Relaxed surfaces of Zr3Au4Sn4 (P-43m)

Miller indices refer to the conventional cell with roughly a = 6.4 Å. A slab's termination, or an adsorbate's site, needn't be the most stable one. Unless it was free, the lattice is the bulk crystal's, which may come from another functional.

A (100) slab (16 Au, 16 Sn and 12 Zr atoms), relaxed in r2SCAN with the first 18 atoms held:
44
Lattice="6.4394 0 0 0 12.8788 0 0 0 27.8788" pbc="T T F"
Sn 3.22 0 12.313
Sn 0 3.22 12.313
Zr 3.22 3.22 12.313
Sn 3.22 6.439 12.313
Sn 0 9.659 12.313
Zr 3.22 9.659 12.313
Au 4.813 1.626 13.939
Au 1.626 4.813 13.939
Au 4.813 8.066 13.939
Au 1.626 11.252 13.939
Sn 0 0 15.533
Zr 3.22 0 15.533
Zr 0 3.22 15.533
Sn 3.22 3.22 15.533
Sn 0 6.439 15.533
Zr 3.22 6.439 15.533
Zr 0 9.659 15.533
Sn 3.22 9.659 15.533
Au 4.863 1.577 7.925
Au 4.863 8.016 7.925
Sn 3.108 3.332 8.822
Sn 3.108 9.771 8.822
Sn 0.103 6.337 9.084
Sn 0.103 12.777 9.084
Zr 0.152 3.38 9.171
Zr 3.06 6.288 9.17
Zr 0.152 9.82 9.171
Zr 3.06 12.727 9.17
Au 1.661 1.65 10.7
Au 4.79 4.779 10.7
Au 1.661 8.089 10.7
Au 4.79 11.219 10.7
Au 1.618 1.619 17.13
Au 4.821 4.822 17.13
Au 1.618 8.058 17.13
Au 4.821 11.261 17.13
Zr 3.276 3.163 18.731
Zr 3.276 9.603 18.731
Sn 3.471 0.168 18.824
Sn 6.272 2.968 18.824
Sn 3.471 6.607 18.824
Sn 6.272 9.407 18.824
Au 1.52 4.919 19.675
Au 1.52 11.358 19.675

A (110) slab (12 Au, 12 Sn and 9 Zr atoms), relaxed in r2SCAN:
33
Lattice="6.4394 0 0 0 9.1067 0 0 0 28.66" pbc="T T F"
Au 0.087 7.47 7.551
Sn 0.6 3.942 9.057
Sn 3.309 0.15 9.37
Zr 1.819 6.567 9.46
Zr 0.214 0.081 9.703
Sn 3.665 4.479 9.744
Au 5.074 2.238 9.853
Au 4.872 7.002 9.865
Au 1.699 4.511 11.903
Au 1.87 9.093 11.924
Zr 3.348 2.262 12.026
Sn 0.166 6.893 12.057
Sn 0.16 2.167 12.18
Zr 3.364 6.83 12.165
Sn 3.344 0.012 14.33
Au 4.891 2.359 14.33
Zr 0.195 4.559 14.33
Sn 3.284 4.589 14.33
Au 5.063 6.833 14.33
Sn 0.16 2.167 16.48
Zr 3.364 6.83 16.495
Zr 3.348 2.262 16.634
Sn 0.166 6.893 16.603
Au 1.87 9.093 16.736
Au 1.699 4.511 16.757
Au 5.074 2.238 18.807
Au 4.872 7.002 18.795
Sn 3.665 4.479 18.916
Zr 0.214 0.081 18.957
Zr 1.819 6.567 19.2
Sn 3.309 0.15 19.29
Sn 0.6 3.942 19.603
Au 0.087 7.47 21.109

A (100) slab (8 Au, 8 Sn and 6 Zr atoms), relaxed in r2SCAN with the first 11 atoms held:
22
Lattice="6.4394 0 0 0 6.4394 0 0 0 26.2855" pbc="T T F"
Sn 3.22 0 10.72
Sn 0 3.22 10.72
Zr 3.22 3.22 10.72
Au 1.626 1.626 12.346
Au 4.813 4.813 12.346
Sn 0 0 13.939
Zr 3.22 0 13.939
Zr 0 3.22 13.939
Sn 3.22 3.22 13.939
Au 4.813 1.626 15.533
Au 1.626 4.813 15.533
Sn 3.22 3.22 7.272
Sn 0 0 7.432
Zr 3.22 0 7.557
Zr 0 3.22 7.557
Au 4.792 1.648 9.116
Au 1.648 4.792 9.116
Sn 3.22 0 17.163
Sn 0 3.22 17.163
Zr 3.22 3.22 17.183
Au 1.549 1.549 18.472
Au 4.89 4.89 18.472

A (221) slab (20 Au, 20 Sn and 15 Zr atoms), relaxed in r2SCAN with the first 20 atoms held:
55
Lattice="9.1067 0 0 4.5533 13.66 0 0 0 25.7323" pbc="T T F"
Sn 0 0 11.262
Sn 4.553 0 11.262
Zr 2.277 6.83 11.262
Zr 6.83 6.83 11.262
Au 2.3 1.502 11.793
Au 6.807 1.502 11.793
Zr 4.553 3.036 12.335
Sn 6.83 9.866 12.335
Sn 11.383 9.866 12.335
Au 4.553 11.391 12.899
Au 9.107 11.407 12.855
Sn 4.553 6.071 13.408
Sn 9.107 6.071 13.408
Zr 6.83 12.901 13.408
Zr 11.383 12.901 13.408
Au 6.807 7.573 13.939
Au 11.407 7.573 13.939
Sn 2.277 2.277 14.482
Sn 6.83 2.277 14.482
Zr 4.553 9.107 14.482
Au 9.107 1.912 7.619
Zr 9.107 4.514 8.352
Sn 6.772 11.491 8.452
Sn 11.441 11.491 8.452
Au 4.553 12.935 8.602
Au 9.107 13.042 8.658
Sn 9.104 7.473 8.829
Zr 2.234 0.819 9.093
Zr 6.872 0.819 9.094
Sn 4.553 7.809 9.388
Au 6.933 9.014 9.58
Au 11.277 9.011 9.577
Sn 2.273 3.791 10.099
Sn 6.834 3.792 10.098
Zr 9.107 10.566 10.111
Au 4.553 5.315 10.707
Au 9.107 5.386 10.815
Au 9.084 3.764 14.978
Au 4.539 3.853 15.021
Zr 7.272 10.415 15.476
Zr 10.99 10.429 15.501
Zr 6.899 5.263 15.585
Zr 2.173 5.273 15.679
Au 9.151 8.362 15.729
Sn 9.123 12.583 15.734
Sn 4.568 12.034 15.846
Au 6.713 13.639 16.016
Au 11.536 13.649 16.017
Zr 9.137 1.602 16.564
Sn 11.638 7.826 16.969
Sn 6.672 7.882 16.959
Au 4.569 9.619 17.087
Sn 4.32 5.01 17.661
Sn 9.415 4.208 17.834
Au 6.953 5.189 18.259

A (311) slab (24 Au, 24 Sn and 18 Zr atoms), relaxed in r2SCAN with the first 29 atoms held:
66
Lattice="9.1067 0 0 4.5533 15.1017 0 0 0 26.1789" pbc="T T F"
Zr 2.277 2.059 10.913
Zr 6.83 2.059 10.913
Zr 9.107 9.61 10.913
Au 2.3 4.798 11.383
Au 6.807 4.798 11.383
Au 9.107 12.342 11.423
Au 4.553 12.384 11.403
Sn 0 0 11.883
Sn 4.553 0 11.883
Sn 2.277 7.551 11.883
Sn 6.83 7.551 11.883
Zr 4.553 5.492 12.854
Zr 6.83 13.042 12.854
Zr 11.383 13.042 12.854
Au 2.253 0.679 13.325
Au 6.853 0.679 13.325
Au 9.107 8.266 13.345
Au 4.553 8.223 13.365
Sn 2.277 3.432 13.825
Sn 6.83 3.432 13.825
Sn 4.553 10.983 13.825
Sn 9.107 10.983 13.825
Zr 9.107 1.373 14.796
Zr 6.83 8.924 14.796
Zr 11.383 8.924 14.796
Au 4.553 4.147 15.286
Au 9.107 4.104 15.306
Au 6.853 11.662 15.266
Au 11.36 11.662 15.266
Au 4.553 6.059 6.946
Sn 9.107 8.472 7.632
Au 9.107 5.809 7.935
Sn 2.325 0.718 8.014
Sn 6.782 0.718 8.014
Au 6.997 13.169 7.964
Au 11.216 13.169 7.964
Sn 4.553 8.35 8.63
Zr 4.553 13.674 8.94
Zr 2.588 6.14 8.964
Zr 6.519 6.14 8.964
Au 4.553 1.354 9.45
Au 7.008 8.842 9.417
Au 11.206 8.842 9.417
Au 9.107 1.274 9.455
Sn 4.553 4.065 9.823
Sn 9.107 4.043 9.966
Sn 6.791 11.488 10.024
Sn 11.422 11.488 10.024
Sn 9.107 6.91 15.822
Sn 6.599 14.304 15.846
Sn 11.615 14.304 15.846
Sn 4.553 6.905 15.9
Au 4.553 0.115 16.592
Zr 2.6 2.059 16.603
Zr 6.506 2.059 16.603
Zr 4.553 9.931 16.73
Zr 9.107 12.388 16.76
Zr 2.234 5.03 16.879
Zr 6.873 5.03 16.879
Au 9.107 0.528 17.298
Au 6.846 7.863 17.253
Au 11.368 7.863 17.253
Sn 7.139 10.543 17.909
Sn 11.074 10.543 17.909
Sn 9.107 3.17 17.984
Sn 4.553 3.66 18.141

A (111) slab (12 Au, 12 Sn and 9 Zr atoms), relaxed in r2SCAN with the first 11 atoms held:
33
Lattice="9.1067 0 0 4.5533 7.8866 0 0 0 24.2945" pbc="T T F"
Sn 2.277 1.314 11.218
Sn 6.83 1.314 11.218
Sn 4.553 5.258 11.218
Sn 9.107 5.258 11.218
Au 9.107 2.656 12.138
Au 6.853 6.559 12.138
Au 11.36 6.559 12.138
Au 4.553 2.629 12.176
Zr 4.553 0 13.077
Zr 2.277 3.943 13.077
Zr 6.83 3.943 13.077
Sn 0 0 7.424
Sn 4.553 0.136 7.88
Sn 2.394 3.875 7.88
Sn 6.712 3.875 7.88
Au 2.203 1.272 8.379
Au 6.904 1.272 8.379
Au 4.553 5.343 8.379
Au 9.107 5.258 8.479
Zr 9.107 2.606 9.321
Zr 6.81 6.584 9.321
Zr 11.403 6.584 9.321
Sn 4.553 2.629 14.919
Sn 9.107 2.604 14.938
Sn 6.808 6.585 14.938
Sn 11.405 6.585 14.938
Au 4.553 0.011 15.922
Au 2.286 3.938 15.922
Au 6.82 3.938 15.922
Au 0 0 16.126
Zr 2.277 1.315 16.582
Zr 6.829 1.315 16.582
Zr 4.553 5.257 16.582
